Relaxed surfaces of AlTePd2 (P4/nmm)

Miller indices refer to the conventional cell with roughly a = 4.2 Å, c = 7.9 Å. A slab's termination, or an adsorbate's site, needn't be the most stable one. Unless it was free, the lattice is the bulk crystal's, which may come from another functional.

A (001) slab (4 Al, 8 Pd and 4 Te atoms), relaxed in r2SCAN:
16
Lattice="4.2243 0 0 0 4.2243 0 0 0 29.6483" pbc="T T F"
Te 1.056 1.056 7.165
Pd 3.168 1.056 8.907
Pd 1.056 3.168 8.907
Al 1.056 1.056 10.41
Al 3.168 3.168 10.359
Pd 3.168 1.056 11.86
Pd 1.056 3.168 11.86
Te 3.168 3.168 13.629
Te 1.056 1.056 16.019
Pd 3.168 1.056 17.788
Pd 1.056 3.168 17.788
Al 3.168 3.168 19.239
Al 1.056 1.056 19.289
Pd 3.168 1.056 20.741
Pd 1.056 3.168 20.741
Te 3.168 3.168 22.483
